Relaxed structures: GaSb/In0.3125Ga0.6875Sb on In0.3125Ga0.6875Sb(001)

Each layer is strained to the substrate's lattice, and an alloy is one quasirandom cell.

A superlattice of the two layers (Ga39In9Sb48), relaxed in r2SCAN:
96
Lattice="8.8247 0 0 0 8.8247 0 0 0 36.6972" pbc="T T T"
Ga 0.024 8.808 0.718
Ga 0.026 4.428 0.762
Ga 4.389 4.428 0.778
Ga 4.389 8.809 0.765
Sb 6.629 0 2.213
Sb 6.624 4.413 2.231
Sb 2.204 4.431 2.284
Sb 2.196 8.805 2.264
Ga 2.202 2.202 3.738
Ga 6.623 2.203 3.721
Ga 6.624 6.622 3.722
Ga 2.203 6.622 3.776
Sb 4.417 2.203 5.221
Sb 8.821 2.205 5.227
Sb 4.425 6.621 5.234
Sb 8.813 6.62 5.24
Ga 4.418 0.003 6.72
Ga 8.82 0.003 6.721
Ga 4.417 4.41 6.721
Ga 8.82 4.41 6.721
Sb 2.205 0 8.206
Sb 6.62 0.002 8.213
Sb 2.203 4.413 8.212
Sb 6.621 4.411 8.219
Ga 2.202 2.203 9.702
Ga 6.622 2.203 9.704
Ga 2.202 6.623 9.704
Ga 6.622 6.623 9.705
Sb 4.415 2.204 11.183
Sb 8.821 2.196 11.203
Sb 4.413 6.622 11.189
Sb 8.823 6.631 11.209
Ga 4.416 0.004 12.68
Ga 8.82 0.005 12.729
Ga 4.416 4.409 12.668
Ga 8.819 4.409 12.678
Sb 2.21 4.404 14.147
Sb 2.232 0.01 14.192
Sb 6.59 0.004 14.214
Sb 6.613 4.411 14.169
Ga 2.227 6.598 15.638
Ga 2.229 2.229 15.678
Ga 6.593 2.229 15.696
Ga 6.593 6.599 15.686
Sb 0.007 2.21 17.129
Sb 0.023 6.615 17.094
Sb 4.402 2.3 17.225
Sb 4.383 6.535 17.189
In 0.031 4.429 18.811
Ga 4.379 4.435 18.811
In 0.038 8.809 18.804
In 4.378 8.814 18.81
Sb 6.529 4.496 20.354
Sb 6.622 8.736 20.438
Sb 2.292 4.412 20.472
Sb 2.207 0.005 20.559
Ga 2.227 2.228 22.022
In 6.608 2.225 21.983
Ga 2.222 6.601 22.008
Ga 6.601 6.595 21.954
Sb 4.437 6.615 23.491
Sb 8.799 6.6 23.467
Sb 0.081 2.217 23.578
Sb 4.34 2.205 23.602
Ga 4.419 4.443 25.024
Ga 8.817 4.442 25.021
Ga 4.418 8.789 25.026
Ga 8.817 8.788 25.022
Sb 6.617 4.412 26.532
Sb 2.206 4.504 26.473
Sb 2.217 8.725 26.495
Sb 6.602 0 26.555
Ga 2.227 6.599 28.045
Ga 6.6 6.602 28.05
In 2.224 2.216 28.073
Ga 6.595 2.222 28.06
Sb 0.014 6.616 29.489
Sb 8.725 2.201 29.612
Sb 4.399 6.539 29.575
Sb 4.506 2.298 29.694
In 0.006 4.453 31.241
Ga 4.414 4.46 31.233
In 0.007 8.777 31.246
In 4.412 8.791 31.24
Sb 6.529 4.532 32.817
Sb 2.3 4.415 32.86
Sb 6.619 8.705 32.917
Sb 2.213 0.004 32.957
Ga 2.233 2.233 34.413
In 6.605 2.232 34.402
Ga 2.229 6.597 34.406
Ga 6.597 6.59 34.463
Sb 0.015 6.592 35.91
Sb 0.093 2.23 35.973
Sb 4.33 2.211 36.017
Sb 4.398 6.612 35.956
